Relaxed structures: P63/mmc WS2(0001) on R-3m RbSmSe2(0001)

7 cells of WS2(0001) on 4 of RbSmSe2(0001), with [41-50] along [1-210]; the film is strained by +2.4% and +2.4% in the plane and −0.6% along its normal. The learned potential PET-MAD placed the film on the substrate, for up to three pairs of terminations. DFT then relaxed up to 6 Å on each side of the interface, with the rest of the substrate held and the rest of the film rigid, and the same atoms of each slab alone.

The interface (12 Rb, 56 S, 24 Se, 12 Sm and 28 W atoms), relaxed in r2SCAN+rVV10:
132
Lattice="-8.578 0 0 4.289 -7.4287 0 0 0 60.48" pbc="T T F"
Rb -2.167 -3.732 6.518
Rb -4.311 -0.018 6.518
Se -4.293 -4.956 8.616
Se 0.001 -4.953 8.599
Se -6.437 -1.242 8.616
Se -2.143 -1.238 8.599
Sm -2.167 -6.205 10.142
Sm 2.164 -6.183 10.114
Sm -4.311 -2.49 10.142
Sm 0.02 -2.468 10.114
Se -2.144 -3.714 11.663
Se 2.144 -3.714 11.663
Se -4.289 0 11.663
Se 0 0 11.663
Rb -4.289 -4.952 14.025
Rb 0 -4.952 14.025
Rb -6.434 -1.238 14.025
Rb -2.145 -1.238 14.025
Se -2.144 -6.191 16.388
Se 2.144 -6.191 16.388
Se -4.289 -2.476 16.388
Se 0 -2.476 16.388
Sm -2.144 -3.714 17.98
Sm 2.144 -3.714 17.98
Sm -4.289 0 17.98
Sm 0 0 17.98
Se -4.289 -4.952 19.572
Se 0 -4.952 19.572
Se -6.434 -1.238 19.572
Se -2.145 -1.238 19.572
Rb -2.144 -6.191 21.934
Rb 2.144 -6.191 21.934
Rb -4.289 -2.476 21.934
Rb 0 -2.476 21.934
Se -4.272 -7.428 24.272
Se -6.42 -3.711 24.277
Se -2.142 -3.725 24.276
Se -4.298 -0.007 24.282
Sm -4.295 -4.966 25.888
Sm 0.024 -4.946 25.876
Sm -6.455 -1.253 25.904
Sm -2.122 -1.233 25.863
Se 2.168 -6.188 27.428
Se -4.295 -2.473 27.433
Se -2.134 -6.202 27.459
Se -0.017 -2.487 27.45
Rb 0.103 -7.424 29.558
Rb -2.216 -3.728 29.562
S -1.352 -7.17 32.537
S 1.73 -6.111 32.518
S -3.789 -5.052 32.522
S -0.711 -3.995 32.535
S -6.239 -2.928 32.517
S -3.176 -1.868 32.521
S -0.11 -0.809 32.513
W 3.567 -6.472 34.052
W -1.953 -5.401 34.065
W 1.124 -4.345 34.059
W -4.405 -3.284 34.055
W -1.331 -2.218 34.056
W -6.857 -1.167 34.058
W -3.788 -0.095 34.056
S -1.339 -7.175 35.594
S 1.73 -6.116 35.592
S -3.793 -5.052 35.593
S -0.719 -3.987 35.594
S -6.236 -2.929 35.596
S -3.175 -1.867 35.588
S -0.113 -0.807 35.594
S 3.571 -6.467 38.687
S -1.943 -5.405 38.687
S 1.12 -4.344 38.687
S -4.394 -3.283 38.687
S -1.331 -2.222 38.687
S -6.845 -1.16 38.687
S -3.781 -0.099 38.687
W -1.33 -7.174 40.23
W 1.734 -6.113 40.23
W -3.781 -5.051 40.23
W -0.717 -3.99 40.23
W -6.232 -2.929 40.23
W -3.168 -1.868 40.23
W -0.105 -0.806 40.23
S 3.571 -6.468 41.773
S -1.944 -5.407 41.773
S 1.12 -4.345 41.773
S -4.395 -3.284 41.773
S -1.331 -2.223 41.773
S -6.846 -1.162 41.773
S -3.782 -0.1 41.773
S -1.327 -7.175 44.864
S 1.737 -6.114 44.864
S -3.778 -5.053 44.864
S -0.714 -3.991 44.864
S -6.229 -2.93 44.864
S -3.165 -1.869 44.864
S -0.102 -0.808 44.864
W 3.574 -6.468 46.406
W -1.941 -5.406 46.406
W 1.123 -4.345 46.406
W -4.391 -3.284 46.406
W -1.328 -2.223 46.406
W -6.842 -1.161 46.406
W -3.779 -0.1 46.406
S -1.327 -7.175 47.947
S 1.737 -6.114 47.947
S -3.777 -5.053 47.947
S -0.714 -3.991 47.947
S -6.228 -2.93 47.947
S -3.165 -1.869 47.947
S -0.101 -0.808 47.947
S 3.567 -6.465 51.001
S -1.948 -5.403 51.001
S 1.116 -4.342 51.001
S -4.399 -3.281 51.001
S -1.335 -2.22 51.001
S -6.849 -1.158 51.001
S -3.786 -0.097 51.001
W -1.333 -7.173 52.544
W 1.731 -6.112 52.544
W -3.784 -5.051 52.544
W -0.72 -3.989 52.544
W -6.235 -2.928 52.544
W -3.171 -1.867 52.544
W -0.108 -0.806 52.544
S 3.568 -6.465 54.088
S -1.946 -5.404 54.088
S 1.118 -4.343 54.088
S -4.397 -3.281 54.088
S -1.333 -2.22 54.088
S -6.848 -1.159 54.088
S -3.784 -0.098 54.088

The strained slab of P63/mmc WS2(0001) alone (56 S and 28 W atoms), relaxed in r2SCAN+rVV10:
84
Lattice="-8.578 0 0 4.289 -7.4287 0 0 0 34.56" pbc="T T F"
S -1.301 -7.198 6.489
S 1.762 -6.136 6.489
S -3.752 -5.075 6.488
S -0.689 -4.014 6.489
S -6.203 -2.953 6.489
S -3.139 -1.891 6.489
S -0.076 -0.83 6.488
W 3.6 -6.49 8.027
W -1.915 -5.428 8.027
W 1.149 -4.367 8.027
W -4.366 -3.306 8.027
W -1.302 -2.245 8.027
W -6.817 -1.183 8.027
W -3.753 -0.122 8.027
S -1.301 -7.198 9.566
S 1.762 -6.136 9.566
S -3.752 -5.075 9.566
S -0.688 -4.014 9.566
S -6.203 -2.953 9.566
S -3.139 -1.892 9.566
S -0.076 -0.83 9.566
S 3.6 -6.491 12.647
S -1.915 -5.43 12.647
S 1.149 -4.369 12.647
S -4.365 -3.308 12.647
S -1.302 -2.246 12.647
S -6.816 -1.185 12.647
S -3.753 -0.124 12.647
W -1.302 -7.198 14.189
W 1.762 -6.137 14.189
W -3.752 -5.076 14.189
W -0.689 -4.015 14.189
W -6.203 -2.953 14.189
W -3.14 -1.892 14.189
W -0.076 -0.831 14.189
S 3.599 -6.492 15.733
S -1.915 -5.431 15.733
S 1.148 -4.37 15.733
S -4.366 -3.309 15.733
S -1.302 -2.247 15.733
S -6.817 -1.186 15.733
S -3.753 -0.125 15.733
S -1.299 -7.2 18.824
S 1.765 -6.138 18.824
S -3.749 -5.077 18.824
S -0.686 -4.016 18.824
S -6.2 -2.955 18.824
S -3.137 -1.893 18.824
S -0.073 -0.832 18.824
W 3.602 -6.492 20.366
W -1.912 -5.431 20.366
W 1.151 -4.37 20.366
W -4.363 -3.308 20.366
W -1.299 -2.247 20.366
W -6.814 -1.186 20.366
W -3.75 -0.125 20.366
S -1.298 -7.2 21.907
S 1.765 -6.139 21.907
S -3.749 -5.077 21.907
S -0.685 -4.016 21.907
S -6.2 -2.955 21.907
S -3.136 -1.894 21.907
S -0.073 -0.832 21.907
S 3.595 -6.489 24.961
S -1.919 -5.428 24.961
S 1.144 -4.367 24.961
S -4.37 -3.305 24.961
S -1.307 -2.244 24.961
S -6.821 -1.183 24.961
S -3.757 -0.122 24.961
W -1.305 -7.198 26.503
W 1.759 -6.136 26.503
W -3.755 -5.075 26.503
W -0.692 -4.014 26.503
W -6.206 -2.953 26.503
W -3.143 -1.892 26.503
W -0.079 -0.83 26.503
S 3.597 -6.49 28.047
S -1.918 -5.428 28.047
S 1.146 -4.367 28.047
S -4.368 -3.306 28.047
S -1.305 -2.245 28.047
S -6.819 -1.184 28.047
S -3.756 -0.122 28.047
